Relaxed structures from a DFT study of these cases:
- the reaction Zr* + Hdmae(g) → Zr(dmae)* + H* (on O) (dmae = 2-dimethylaminoethoxide) at a top Zr atom (originally bonded to 6 O) on bare monoclinic ZrO2(-111)
- a top Zr atom (originally bonded to 6 O) carrying 1 dmae (the surface has 1 H on its O atoms; dmae = 2-dimethylaminoethoxide) on bare monoclinic ZrO2(-111)

They can include metastable forms and reference structures, such as a clean host or a free molecule. Learned potentials proposed many of the starting structures, and made any amorphous part.

A slab (C4H11NO73Zr36), relaxed in r2SCAN+rVV10 with the first 36 atoms held:
125
Lattice="11.9703 0 0 -4.9808 11.1149 0 0 0 27.5" pbc="T T F"
O 8.003 3.232 6
O 2.352 6.937 6
O -3.298 10.642 6
O 10.682 0.442 6.446
O 5.031 4.147 6.446
O -0.619 7.852 6.446
O 4.436 0.532 6.537
O -1.214 4.237 6.537
O 5.106 7.942 6.537
O 8.232 0.659 6.926
Zr 9.528 2.347 6.899
O 2.582 4.364 6.926
Zr 3.877 6.052 6.899
O -3.069 8.069 6.926
Zr -1.773 9.757 6.899
O 1.8 2.027 7.142
O 8.12 5.732 7.142
O 2.47 9.437 7.142
Zr 3.832 2.599 7.155
Zr -1.819 6.304 7.155
Zr 4.501 10.009 7.155
Zr 6.307 0.128 7.431
Zr 0.589 0.353 7.428
Zr 0.657 3.833 7.431
Zr 6.909 4.058 7.428
Zr 6.976 7.538 7.431
Zr 1.258 7.763 7.428
O 5.876 2.143 7.948
O 0.226 5.848 7.948
O 6.546 9.553 7.948
O -0.562 2.257 8.149
O 5.758 5.962 8.149
O 0.108 9.667 8.149
O 8.593 3.098 8.498
O 2.943 6.803 8.498
O -2.708 10.508 8.498
O 3.784 2.984 9.122
O -1.871 6.67 9.138
O 4.441 10.37 9.145
O 6.702 0.21 9.512
O 1.042 3.927 9.514
O 7.366 7.633 9.51
O 0.244 0.312 9.743
O 6.553 4.01 9.737
O 0.924 7.73 9.733
Zr -0.106 5.779 10.04
Zr 6.209 9.489 10.044
O 4.248 0.463 10.139
Zr 5.556 2.066 10.051
O -1.392 4.183 10.211
O 4.919 7.884 10.181
Zr -0.3 2.318 10.343
Zr 6.059 5.998 10.309
Zr 0.392 9.71 10.284
Zr 8.602 3.611 10.516
Zr 2.979 7.331 10.521
Zr -2.676 11.011 10.481
O 9.738 1.724 10.589
O -1.555 9.14 10.623
Zr 2.805 3.848 10.719
O 4.113 5.427 10.663
Zr 8.447 0.149 10.777
Zr -2.863 7.534 10.761
O 1.773 1.897 11.057
O 8.117 5.604 11.061
O 2.452 9.312 11.102
O 7.308 1.981 11.291
O 1.654 5.707 11.288
O -4.001 9.401 11.299
O 4.451 2.812 11.625
O -1.062 6.673 11.649
O 5.254 10.365 11.676
O 6.138 6.652 12.295
O 0.447 10.304 12.302
O -0.252 2.759 12.399
O 9.017 3.643 12.614
O -2.392 11.086 12.618
O 3.279 7.363 12.665
O 2.458 3.764 12.836
O 8.132 0.103 12.892
O -3.172 7.48 12.861
O 6.416 3.964 13.056
Zr 1.522 1.801 13.222
Zr 7.712 2.139 13.438
Zr 7.755 5.498 13.408
Zr 2.032 5.77 13.363
Zr 2.143 9.287 13.374
Zr -3.59 9.483 13.37
Zr 4.529 3.361 13.568
Zr -1.097 7.061 13.605
O 0.926 7.6 13.662
Zr 5.223 10.727 13.65
O 0.302 0.189 13.774
O 0.14 5.204 13.93
Zr 5.158 7.281 13.882
Zr -0.479 11.018 13.905
O 5.815 1.672 14.019
Zr -1.351 3.612 14.036
O 6.483 8.952 13.955
O 3.908 5.363 14.249
O -1.705 9.132 14.248
O 9.74 1.578 14.251
O 3.325 1.751 14.308
O -2.269 5.574 14.306
O 4.004 9.183 14.361
O 6.611 6.27 14.822
O 1.033 10.125 14.803
O 0.457 2.644 14.915
O 8.166 3.614 14.932
H 0.183 1.85 15.386
C 7.957 3.644 16.319
N -1.559 3.82 16.591
H 7.019 4.165 16.552
H 9.077 5.428 16.596
H -0.639 5.709 16.631
H 7.883 2.623 16.72
H 9.95 1.765 16.772
H 0.469 4.33 16.767
C 9.098 4.402 16.959
C -0.5 4.723 17.072
H -0.362 2.212 17.23
C 10.564 2.518 17.265
H 8.993 4.41 18.054
H -0.538 4.815 18.166
H 10.275 2.596 18.321

A slab (C4H11NO73Zr36), relaxed in r2SCAN+rVV10 with the first 36 atoms held:
125
Lattice="11.9703 0 0 -4.9808 11.1149 0 0 0 27.5" pbc="T T F"
O 8.003 3.232 6
O 2.352 6.937 6
O -3.298 10.642 6
O 10.682 0.442 6.446
O 5.031 4.147 6.446
O -0.619 7.852 6.446
O 4.436 0.532 6.537
O -1.214 4.237 6.537
O 5.106 7.942 6.537
O 8.232 0.659 6.926
Zr 9.528 2.347 6.899
O 2.582 4.364 6.926
Zr 3.877 6.052 6.899
O -3.069 8.069 6.926
Zr -1.773 9.757 6.899
O 1.8 2.027 7.142
O 8.12 5.732 7.142
O 2.47 9.437 7.142
Zr 3.832 2.599 7.155
Zr -1.819 6.304 7.155
Zr 4.501 10.009 7.155
Zr 6.307 0.128 7.431
Zr 0.589 0.353 7.428
Zr 0.657 3.833 7.431
Zr 6.909 4.058 7.428
Zr 6.976 7.538 7.431
Zr 1.258 7.763 7.428
O 5.876 2.143 7.948
O 0.226 5.848 7.948
O 6.546 9.553 7.948
O -0.562 2.257 8.149
O 5.758 5.962 8.149
O 0.108 9.667 8.149
O 8.593 3.098 8.498
O 2.943 6.803 8.498
O -2.708 10.508 8.498
O 3.786 2.979 9.124
O -1.871 6.678 9.138
O 4.437 10.364 9.143
O 6.699 0.204 9.516
O 1.044 3.934 9.51
O 7.368 7.632 9.512
O 0.234 0.305 9.744
O 6.558 4.014 9.743
O 0.926 7.732 9.727
Zr -0.11 5.779 10.04
Zr 6.211 9.486 10.044
Zr 5.559 2.068 10.05
O 4.252 0.462 10.163
O -1.395 4.188 10.188
O 4.922 7.875 10.18
Zr -0.286 2.319 10.333
Zr 6.061 5.996 10.315
Zr 0.376 9.709 10.285
Zr 8.612 3.617 10.526
Zr 2.986 7.304 10.492
Zr -2.692 11.032 10.498
O 9.741 1.719 10.59
O -1.56 9.144 10.619
Zr 2.794 3.824 10.73
O 4.114 5.422 10.661
Zr 8.454 0.163 10.766
Zr -2.86 7.538 10.765
O 1.766 1.906 11.048
O 8.122 5.61 11.072
O 2.452 9.295 11.098
O 7.308 1.981 11.288
O 1.656 5.711 11.287
O -4.004 9.399 11.304
O 4.464 2.809 11.634
O -1.055 6.684 11.651
O 5.222 10.334 11.671
O 6.147 6.64 12.309
O 0.444 10.253 12.344
O -0.28 2.81 12.352
O 9.001 3.648 12.615
O -2.359 11.065 12.621
O 3.287 7.38 12.652
O 2.476 3.789 12.838
O 8.1 0.076 12.883
O -3.154 7.489 12.877
O 6.415 3.949 13.099
Zr 2.228 9.213 13.254
Zr 1.391 1.897 13.35
Zr 7.722 2.142 13.431
Zr 7.793 5.475 13.42
Zr 2.04 5.779 13.361
Zr -3.599 9.484 13.374
O 0.262 0.165 13.63
Zr 4.528 3.351 13.574
Zr -1.086 7.061 13.612
Zr 5.22 10.726 13.642
O 0.946 7.661 13.681
Zr -0.599 11.049 13.835
O 0.151 5.288 13.913
Zr 5.194 7.255 13.909
O 5.819 1.61 14.035
O 6.484 8.948 14.003
Zr -1.283 3.58 14.087
O 9.7 1.55 14.216
O 3.33 1.744 14.299
O 3.919 5.376 14.253
O -2.25 5.58 14.328
O -1.691 9.184 14.281
O 3.98 9.172 14.368
O 0.414 2.71 14.814
O 6.638 6.255 14.838
O 8.181 3.602 14.95
O 1.055 10.112 14.923
H 1.557 10.731 15.461
C 7.978 3.616 16.337
N -1.53 3.74 16.583
H 7.058 4.161 16.585
H 7.872 2.59 16.72
H 0.506 4.195 16.737
H 9.138 5.364 16.686
H -0.571 5.607 16.656
H 9.853 1.727 16.798
H -0.38 2.022 16.869
C 9.145 4.319 16.999
C -0.446 4.606 17.069
C 10.619 2.403 17.174
H 9.05 4.277 18.094
H -0.464 4.67 18.165
H 10.557 2.459 18.269

A slab (C4H11NO73Zr36), relaxed in r2SCAN+rVV10 with the first 36 atoms held:
125
Lattice="11.9703 0 0 -4.9808 11.1149 0 0 0 27.5" pbc="T T F"
O 8.003 3.232 6
O 2.352 6.937 6
O -3.298 10.642 6
O 10.682 0.442 6.446
O 5.031 4.147 6.446
O -0.619 7.852 6.446
O 4.436 0.532 6.537
O -1.214 4.237 6.537
O 5.106 7.942 6.537
O 8.232 0.659 6.926
Zr 9.528 2.347 6.899
O 2.582 4.364 6.926
Zr 3.877 6.052 6.899
O -3.069 8.069 6.926
Zr -1.773 9.757 6.899
O 1.8 2.027 7.142
O 8.12 5.732 7.142
O 2.47 9.437 7.142
Zr 3.832 2.599 7.155
Zr -1.819 6.304 7.155
Zr 4.501 10.009 7.155
Zr 6.307 0.128 7.431
Zr 0.589 0.353 7.428
Zr 0.657 3.833 7.431
Zr 6.909 4.058 7.428
Zr 6.976 7.538 7.431
Zr 1.258 7.763 7.428
O 5.876 2.143 7.948
O 0.226 5.848 7.948
O 6.546 9.553 7.948
O -0.562 2.257 8.149
O 5.758 5.962 8.149
O 0.108 9.667 8.149
O 8.593 3.098 8.498
O 2.943 6.803 8.498
O -2.708 10.508 8.498
O 3.784 2.988 9.121
O -1.869 6.673 9.138
O 4.443 10.374 9.143
O 6.703 0.211 9.51
O 1.042 3.927 9.514
O 7.369 7.633 9.511
O 0.243 0.313 9.744
O 6.553 4.012 9.737
O 0.925 7.732 9.732
Zr 5.555 2.066 10.05
Zr -0.106 5.781 10.04
Zr 6.21 9.49 10.045
O 4.246 0.464 10.127
O -1.392 4.183 10.206
O 4.918 7.884 10.17
Zr -0.301 2.321 10.342
Zr 6.058 6 10.309
Zr 0.393 9.713 10.284
Zr 8.603 3.611 10.516
Zr 2.98 7.335 10.52
Zr -2.674 11.012 10.482
O 9.742 1.723 10.592
O -1.55 9.14 10.629
Zr 2.805 3.851 10.718
O 4.115 5.429 10.668
Zr 8.448 0.15 10.774
Zr -2.861 7.534 10.762
O 1.769 1.897 11.059
O 8.118 5.606 11.061
O 2.453 9.316 11.099
O 7.306 1.98 11.286
O 1.652 5.71 11.286
O -3.996 9.402 11.295
O 4.445 2.806 11.624
O -1.059 6.663 11.657
O 5.242 10.351 11.674
O 6.144 6.672 12.289
O 0.46 10.338 12.294
O -0.256 2.786 12.407
O 9.014 3.635 12.608
O -2.364 11.085 12.62
O 3.294 7.371 12.661
O 2.46 3.779 12.832
O 8.139 0.114 12.892
O -3.17 7.485 12.861
O 6.412 3.972 13.034
Zr 1.523 1.793 13.216
Zr 7.714 2.147 13.431
Zr 7.759 5.497 13.394
Zr 2.039 5.785 13.357
Zr 2.152 9.3 13.365
Zr -3.586 9.485 13.364
Zr 4.529 3.374 13.561
Zr -1.09 7.072 13.612
O 0.924 7.624 13.598
Zr 5.229 10.742 13.648
O 0.287 0.199 13.662
Zr 5.17 7.295 13.882
Zr -0.471 11.031 13.9
O 5.813 1.688 14.027
Zr -1.343 3.597 14.046
O 6.495 8.968 13.983
O 0.179 5.246 14.051
O 9.744 1.597 14.243
O -1.699 9.128 14.248
O 3.316 1.774 14.315
O 3.904 5.372 14.256
O -2.259 5.547 14.252
O 4.01 9.188 14.355
O 6.621 6.275 14.814
O 1.034 10.125 14.797
O 0.488 2.654 14.889
O 8.159 3.628 14.931
H 1.013 3.284 15.389
C 7.909 3.641 16.313
H 7.046 3.009 16.568
H 7.655 4.662 16.622
H -2.484 5.725 16.601
N -1.6 3.807 16.687
H 9.258 2.055 16.806
H -0.733 5.711 16.828
H -0.389 2.141 17.138
C 9.115 3.109 17.055
C -1.667 5.219 17.103
H 0.411 3.713 17.311
C -0.523 3.171 17.46
H 8.951 3.192 18.141
H -1.799 5.29 18.192
H -0.758 3.199 18.532

A slab (C4H11NO73Zr36), relaxed in r2SCAN+rVV10 with the first 36 atoms held:
125
Lattice="11.9703 0 0 -4.9808 11.1149 0 0 0 27.5" pbc="T T F"
O 8.003 3.232 6
O 2.352 6.937 6
O -3.298 10.642 6
O 10.682 0.442 6.446
O 5.031 4.147 6.446
O -0.619 7.852 6.446
O 4.436 0.532 6.537
O -1.214 4.237 6.537
O 5.106 7.942 6.537
O 8.232 0.659 6.926
Zr 9.528 2.347 6.899
O 2.582 4.364 6.926
Zr 3.877 6.052 6.899
O -3.069 8.069 6.926
Zr -1.773 9.757 6.899
O 1.8 2.027 7.142
O 8.12 5.732 7.142
O 2.47 9.437 7.142
Zr 3.832 2.599 7.155
Zr -1.819 6.304 7.155
Zr 4.501 10.009 7.155
Zr 6.307 0.128 7.431
Zr 0.589 0.353 7.428
Zr 0.657 3.833 7.431
Zr 6.909 4.058 7.428
Zr 6.976 7.538 7.431
Zr 1.258 7.763 7.428
O 5.876 2.143 7.948
O 0.226 5.848 7.948
O 6.546 9.553 7.948
O -0.562 2.257 8.149
O 5.758 5.962 8.149
O 0.108 9.667 8.149
O 8.593 3.098 8.498
O 2.943 6.803 8.498
O -2.708 10.508 8.498
O 3.789 2.991 9.121
O -1.876 6.67 9.138
O 4.441 10.366 9.144
O 6.703 0.213 9.511
O 1.043 3.932 9.511
O 7.367 7.623 9.514
O 6.563 4.018 9.737
O 0.918 7.727 9.726
O 0.241 0.307 9.75
Zr 5.558 2.065 10.048
Zr -0.11 5.777 10.042
Zr 6.213 9.487 10.045
O 4.247 0.469 10.135
O -1.395 4.182 10.197
O 4.921 7.878 10.191
Zr -0.282 2.313 10.335
Zr 6.048 5.997 10.313
Zr 0.39 9.714 10.281
Zr 8.615 3.593 10.506
Zr 2.969 7.33 10.503
Zr -2.68 11.034 10.51
O 9.741 1.72 10.595
O -1.553 9.14 10.626
Zr 2.796 3.833 10.726
O 4.113 5.43 10.663
Zr 8.444 0.148 10.776
Zr -2.851 7.55 10.755
O 1.779 1.91 11.056
O 8.12 5.594 11.087
O 2.442 9.309 11.091
O 7.308 1.991 11.291
O 1.653 5.713 11.289
O -4 9.39 11.299
O 4.47 2.825 11.622
O -1.073 6.664 11.65
O 5.236 10.339 11.674
O 6.155 6.639 12.328
O 0.442 10.327 12.29
O -0.265 2.79 12.358
O 8.99 3.671 12.628
O 3.304 7.367 12.646
O -2.381 11.061 12.635
O 2.489 3.797 12.844
O 8.123 0.103 12.883
O -3.179 7.454 12.865
O 6.419 4.007 13.117
Zr 1.435 1.858 13.346
Zr 7.878 5.436 13.303
Zr 2.038 5.781 13.363
Zr 2.109 9.324 13.37
Zr -3.595 9.473 13.371
Zr 7.727 2.14 13.452
Zr 4.526 3.344 13.558
Zr -1.092 7.06 13.613
O 0.931 7.628 13.596
Zr 5.222 10.727 13.645
O 0.264 0.144 13.682
Zr 5.074 7.317 13.816
O 0.163 5.28 13.948
Zr -0.515 11.036 13.886
O 5.81 1.665 13.976
O 6.474 8.897 13.975
Zr -1.221 3.551 14.087
O 9.718 1.568 14.219
O 3.338 1.763 14.316
O 3.95 5.423 14.282
O -2.258 5.548 14.323
O -1.712 9.11 14.253
O 3.99 9.168 14.342
O 0.453 2.694 14.813
O 1.009 10.135 14.797
O 6.646 6.273 14.931
O 8.097 3.574 14.998
H 6.372 5.571 15.528
C 8.015 3.488 16.388
N -1.492 3.688 16.587
H 7.994 2.437 16.712
H 0.531 4.206 16.727
H 9.13 5.27 16.713
H -0.588 5.585 16.66
H 9.961 1.655 16.807
H 7.078 3.934 16.767
H -0.283 2.009 16.865
C 9.175 4.226 17.024
C -0.43 4.587 17.068
C 10.705 2.356 17.177
H 9.101 4.18 18.122
H -0.441 4.645 18.165
H 10.649 2.412 18.272
